Relaxed surfaces of Sc6Zr2O (P-3m1)

Miller indices refer to the conventional cell with roughly a = 6.5 Å, c = 5.2 Å. A slab's termination, or an adsorbate's site, needn't be the most stable one. Unless it was free, the lattice is the bulk crystal's, which may come from another functional.

A (0001) slab with Sc36Zr10 beyond the crystal's formula (O6Sc72Zr22), relaxed in r2SCAN:
100
Lattice="6.5597 0 0 0 22.7042 0 0 0 28.1758" pbc="T T F"
Sc 1.564 4.85 7.607
Sc 4.995 4.85 7.607
Sc 3.28 7.583 7.629
Sc 3.28 18.956 7.592
Sc 1.598 10.478 7.709
Sc 4.961 10.478 7.709
Sc 0 13.203 7.729
Zr 3.28 13.326 7.728
Sc 1.626 16.05 7.684
Sc 4.933 16.05 7.684
Sc 1.582 21.688 7.705
Sc 4.977 21.688 7.705
Zr 0 7.541 7.759
Zr 0 18.944 7.77
Sc 0 2.032 7.913
O 0 11.375 8.886
Sc 3.28 3.702 10.1
Sc 0 9.546 10.131
Zr 3.28 20.777 10.146
Zr 0 3.864 10.183
Sc 1.685 6.622 10.159
Sc 4.874 6.622 10.159
Zr 3.28 9.431 10.159
Sc 1.609 12.274 10.172
Sc 4.951 12.274 10.172
Sc 3.28 15.143 10.229
Zr 0 15.199 10.201
Sc 1.675 17.977 10.163
Sc 4.884 17.977 10.163
Sc 0 20.87 10.19
Sc 1.639 0.938 10.29
Sc 4.92 0.938 10.29
Zr 0 7.545 12.636
Zr 3.28 1.898 12.715
Zr 0 18.903 12.674
Sc 1.695 4.733 12.821
Sc 4.864 4.733 12.821
Sc 3.28 7.547 12.812
Sc 1.608 10.421 12.789
Sc 4.951 10.421 12.789
Sc 0 13.154 12.825
Zr 3.28 13.232 12.759
Sc 3.28 18.912 12.814
Sc 1.614 21.78 12.826
Sc 4.946 21.78 12.826
Sc 0 1.817 12.879
Sc 1.693 16.105 12.868
Sc 4.866 16.105 12.868
O 3.28 5.728 14.062
O 0 11.255 14.081
O 3.28 17.107 14.094
O 0 22.635 14.112
Sc 3.28 3.842 15.296
Sc 1.666 6.583 15.349
Sc 4.893 6.583 15.349
Sc 1.586 12.258 15.307
Sc 4.973 12.258 15.307
Sc 3.28 15.209 15.35
Sc 1.585 0.925 15.354
Sc 4.975 0.925 15.354
Sc 0 9.451 15.361
Zr 0 15.13 15.417
Sc 1.671 17.942 15.386
Sc 4.888 17.942 15.386
Sc 0 20.816 15.363
Zr 0 3.76 15.46
Zr 3.28 9.459 15.5
Zr 3.28 20.818 15.539
Sc 1.641 4.72 17.885
Sc 4.919 4.72 17.885
Sc 0 13.22 17.946
Zr 3.28 1.795 17.992
Sc 3.28 7.493 17.985
Zr 0 7.586 18.029
Sc 1.605 10.386 18.012
Sc 4.955 10.386 18.012
Zr 3.28 13.164 17.974
Sc 1.671 16.089 18.003
Sc 4.889 16.089 18.003
Sc 3.28 18.816 18.044
Zr 0 18.932 18.016
Sc 1.594 21.742 18.016
Sc 4.965 21.742 18.016
Sc 0 1.957 18.075
O 3.28 16.988 19.289
Sc 3.28 3.626 20.262
Zr 3.28 9.419 20.405
Zr 0 15.038 20.448
Sc 3.28 15.161 20.446
Zr 3.28 20.821 20.416
Sc 1.697 6.676 20.47
Sc 4.862 6.676 20.47
Sc 1.653 12.314 20.491
Sc 4.906 12.314 20.491
Sc 1.681 17.886 20.466
Sc 4.878 17.886 20.466
Sc 0 20.78 20.546
Sc 1.715 0.809 20.568
Sc 4.844 0.809 20.568
Sc 0 9.407 20.583

A (0001) slab with Sc4O beyond the crystal's formula (O12Sc70Zr22), relaxed in r2SCAN:
104
Lattice="6.5597 0 0 0 22.7042 0 0 0 28.1758" pbc="T T F"
Sc 3.28 18.827 7.614
Sc 3.28 7.346 7.74
Zr 3.28 13.18 7.74
Sc 1.68 16.044 7.713
Sc 4.88 16.044 7.713
Zr 0 18.934 7.662
Sc 1.537 21.669 7.7
Sc 5.023 21.669 7.7
Zr 0 7.429 7.794
Sc 1.594 10.36 7.773
Sc 4.966 10.36 7.773
Sc 0 13.151 7.782
Sc 1.663 4.673 7.903
Sc 4.897 4.673 7.903
O 0 0.059 8.724
O 3.28 17.014 8.831
O 0 11.296 8.906
O 3.28 5.543 9.018
Sc 1.566 1.024 9.974
Sc 4.994 1.024 9.974
Sc 1.695 17.948 10.082
Sc 4.864 17.948 10.082
Sc 0 20.894 10.094
Zr 3.28 20.861 10.072
Sc 1.702 6.577 10.224
Sc 4.858 6.577 10.224
Zr 3.28 9.398 10.203
Sc 0 9.48 10.192
Sc 1.599 12.222 10.204
Sc 4.961 12.222 10.204
Zr 0 15.125 10.226
Sc 3.28 15.173 10.158
Sc 3.28 3.862 10.405
Zr 0 3.885 10.451
Zr 0 18.912 12.61
Zr 3.28 1.881 12.715
Zr 0 7.531 12.743
Sc 3.28 18.927 12.721
Sc 1.62 21.806 12.692
Sc 4.94 21.806 12.692
Sc 0 1.798 12.75
Zr 3.28 13.235 12.765
Sc 1.697 16.113 12.815
Sc 4.862 16.113 12.815
Sc 3.28 7.544 12.898
Sc 1.605 10.414 12.852
Sc 4.955 10.414 12.852
Sc 0 13.141 12.863
Sc 1.693 4.76 12.974
Sc 4.867 4.76 12.974
O 3.28 17.132 14.04
O 0 22.625 13.978
O 0 11.251 14.135
O 3.28 5.757 14.197
Sc 1.587 0.918 15.202
Sc 4.972 0.918 15.202
Sc 3.28 15.242 15.312
Sc 1.675 17.969 15.323
Sc 4.885 17.969 15.323
Sc 0 20.839 15.277
Sc 3.28 3.881 15.426
Sc 1.583 12.269 15.36
Sc 4.977 12.269 15.36
Zr 0 15.148 15.41
Zr 3.28 20.851 15.433
Zr 0 3.797 15.461
Sc 1.66 6.577 15.483
Sc 4.899 6.577 15.483
Sc 0 9.456 15.454
Zr 3.28 9.47 15.566
Zr 3.28 1.794 17.727
Sc 0 1.816 17.771
Zr 3.28 13.258 17.949
Sc 0 13.21 18.017
Sc 1.681 16.16 17.971
Sc 4.879 16.16 17.971
Sc 3.28 18.903 17.984
Zr 0 18.985 17.972
Sc 1.578 21.805 17.951
Sc 4.982 21.805 17.951
Zr 0 7.521 18.103
Sc 3.28 7.488 18.081
Sc 1.584 10.434 18.093
Sc 4.975 10.434 18.093
Sc 1.714 4.655 18.201
Sc 4.845 4.655 18.201
O 0 0.135 19.158
O 0 11.369 19.344
O 3.28 17.087 19.269
O 3.28 5.62 19.451
Sc 1.617 1.005 20.273
Sc 4.943 1.005 20.273
Zr 0 15.202 20.434
Sc 3.28 15.232 20.393
Sc 1.686 18.022 20.402
Sc 4.874 18.022 20.402
Sc 0 21.036 20.435
Zr 3.28 20.953 20.381
Sc 1.743 6.713 20.475
Sc 4.817 6.713 20.475
Zr 3.28 9.448 20.514
Sc 1.6 12.339 20.461
Sc 4.96 12.339 20.461
Sc 0 9.556 20.562

A (0001) slab with Sc6O beyond the crystal's formula (O12Sc72Zr22, net moment 3.5 μB), relaxed in r2SCAN:
106
Lattice="6.5597 0 0 0 22.7042 0 0 0 28.1758" pbc="T T F"
Sc 1.622 4.883 7.58
Sc 4.938 4.883 7.58
Sc 3.28 7.5 7.666
Sc 1.588 10.462 7.721
Sc 4.972 10.462 7.721
Zr 3.28 13.252 7.729
Sc 3.28 18.85 7.671
Zr 0 7.561 7.754
Sc 0 13.203 7.769
Sc 1.684 16.095 7.756
Sc 4.875 16.095 7.756
Zr 0 18.992 7.775
Sc 1.525 21.754 7.751
Sc 5.035 21.754 7.751
Sc 0 2.033 7.896
O 3.28 5.503 8.817
O 0 0.161 8.867
O 0 11.369 8.895
O 3.28 17.028 8.871
Sc 3.28 3.733 10.127
Sc 1.725 6.565 10.104
Sc 4.834 6.565 10.104
Zr 3.28 9.413 10.15
Sc 0 9.531 10.143
Zr 3.28 20.799 10.108
Zr 0 3.887 10.232
Sc 1.607 12.272 10.196
Sc 4.953 12.272 10.196
Zr 0 15.162 10.238
Sc 3.28 15.185 10.19
Sc 1.704 17.96 10.15
Sc 4.856 17.96 10.15
Sc 0 20.927 10.184
Sc 1.618 0.955 10.277
Sc 4.942 0.955 10.277
Zr 0 7.525 12.608
Zr 0 18.918 12.638
Zr 3.28 1.901 12.745
Sc 3.28 7.554 12.78
Sc 1.609 10.417 12.8
Sc 4.951 10.417 12.8
Sc 0 13.146 12.845
Zr 3.28 13.247 12.768
Sc 3.28 18.916 12.8
Sc 1.606 21.785 12.828
Sc 4.953 21.785 12.828
Sc 0 1.808 12.862
Sc 1.709 4.747 12.85
Sc 4.851 4.747 12.85
Sc 1.697 16.118 12.851
Sc 4.863 16.118 12.851
O 3.28 5.761 14.057
O 0 11.252 14.093
O 3.28 17.124 14.085
O 0 22.625 14.118
Sc 1.576 0.937 15.346
Sc 4.984 0.937 15.346
Sc 3.28 3.861 15.318
Sc 1.583 12.261 15.332
Sc 4.977 12.261 15.332
Sc 3.28 15.231 15.336
Zr 0 3.779 15.404
Sc 1.669 6.604 15.352
Sc 4.891 6.604 15.352
Sc 0 9.458 15.381
Zr 0 15.124 15.419
Sc 1.666 17.959 15.365
Sc 4.893 17.959 15.365
Sc 0 20.822 15.384
Zr 3.28 9.468 15.504
Zr 3.28 20.845 15.556
Sc 1.671 4.732 17.894
Sc 4.889 4.732 17.894
Zr 3.28 13.218 17.94
Zr 3.28 1.804 17.958
Sc 3.28 7.483 18.007
Zr 0 7.564 18.019
Sc 1.581 10.413 18.038
Sc 4.979 10.413 18.038
Sc 0 13.182 17.986
Sc 1.677 16.108 17.992
Sc 4.883 16.108 17.992
Sc 3.28 18.839 18.024
Zr 0 18.965 18.041
Sc 0 1.933 18.058
Sc 1.557 21.809 18.063
Sc 5.003 21.809 18.063
O 3.28 5.525 19.336
O 0 11.345 19.311
O 3.28 17.011 19.291
O 0 0.153 19.356
Sc 3.28 3.635 20.273
Sc 1.733 6.644 20.408
Sc 4.826 6.644 20.408
Zr 3.28 9.402 20.45
Sc 1.61 12.275 20.435
Sc 4.95 12.275 20.435
Sc 3.28 15.155 20.409
Sc 1.687 17.925 20.45
Sc 4.873 17.925 20.45
Zr 3.28 20.804 20.416
Sc 0 9.5 20.506
Zr 0 15.137 20.46
Sc 0 20.891 20.508
Sc 1.668 0.791 20.567
Sc 4.891 0.791 20.567

A (0001) slab with Sc48Zr14 beyond the crystal's formula (O4Sc72Zr22), relaxed in r2SCAN:
98
Lattice="6.5597 0 0 0 22.7042 0 0 0 28.1758" pbc="T T F"
Sc 1.559 4.845 7.615
Sc 5 4.845 7.615
Sc 3.28 7.561 7.624
Sc 3.28 18.951 7.587
Sc 1.674 10.408 7.651
Sc 4.885 10.408 7.651
Zr 3.28 13.241 7.738
Sc 0 13.267 7.733
Sc 1.624 16.063 7.682
Sc 4.935 16.063 7.682
Sc 1.582 21.69 7.711
Sc 4.978 21.69 7.711
Zr 0 7.592 7.765
Zr 0 18.951 7.758
Sc 0 2.027 7.916
Sc 3.28 3.703 10.102
Sc 1.681 6.614 10.149
Sc 4.879 6.614 10.149
Zr 3.28 9.446 10.133
Zr 3.28 20.773 10.148
Zr 0 3.857 10.185
Sc 0 9.52 10.152
Sc 1.647 12.302 10.217
Sc 4.913 12.302 10.217
Sc 3.28 15.143 10.21
Zr 0 15.165 10.181
Sc 1.673 17.972 10.153
Sc 4.887 17.972 10.153
Sc 0 20.865 10.195
Sc 1.638 0.936 10.296
Sc 4.922 0.936 10.296
Zr 0 7.551 12.637
Zr 3.28 1.897 12.719
Zr 0 18.905 12.676
Sc 1.695 4.74 12.813
Sc 4.865 4.74 12.813
Sc 3.28 7.556 12.795
Sc 1.611 10.425 12.8
Sc 4.949 10.425 12.8
Sc 0 13.167 12.848
Zr 3.28 13.247 12.783
Sc 3.28 18.91 12.807
Sc 1.614 21.779 12.833
Sc 4.946 21.779 12.833
Sc 0 1.816 12.885
Sc 1.693 16.105 12.857
Sc 4.867 16.105 12.857
O 3.28 5.741 14.054
O 0 11.261 14.089
O 3.28 17.111 14.086
O 0 22.631 14.122
Sc 3.28 3.85 15.291
Sc 1.666 6.592 15.343
Sc 4.893 6.592 15.343
Sc 1.587 12.266 15.318
Sc 4.973 12.266 15.318
Sc 3.28 15.205 15.327
Sc 1.584 0.927 15.363
Sc 4.975 0.927 15.363
Sc 0 9.461 15.368
Zr 0 15.124 15.393
Sc 1.669 17.946 15.375
Sc 4.891 17.946 15.375
Sc 0 20.815 15.38
Zr 0 3.77 15.456
Zr 3.28 9.467 15.499
Zr 3.28 20.821 15.539
Sc 1.642 4.732 17.88
Sc 4.918 4.732 17.88
Zr 3.28 1.81 17.991
Sc 3.28 7.507 17.981
Zr 0 7.599 18.027
Sc 1.607 10.4 18.022
Sc 4.952 10.4 18.022
Sc 0 13.228 17.965
Zr 3.28 13.206 17.993
Sc 1.633 16.069 17.959
Sc 4.927 16.069 17.959
Zr 0 18.925 18.043
Sc 3.28 18.851 18.023
Sc 1.599 21.757 18.027
Sc 4.961 21.757 18.027
Sc 0 1.964 18.075
Sc 3.28 3.64 20.259
Zr 3.28 9.421 20.417
Zr 0 15.13 20.438
Sc 3.28 15.105 20.443
Zr 3.28 20.779 20.411
Sc 1.698 6.682 20.464
Sc 4.861 6.682 20.464
Sc 1.655 12.309 20.493
Sc 4.904 12.309 20.493
Sc 1.606 17.963 20.524
Sc 4.954 17.963 20.524
Sc 1.721 0.821 20.562
Sc 4.839 0.821 20.562
Sc 0 9.421 20.588
Sc 0 20.811 20.551
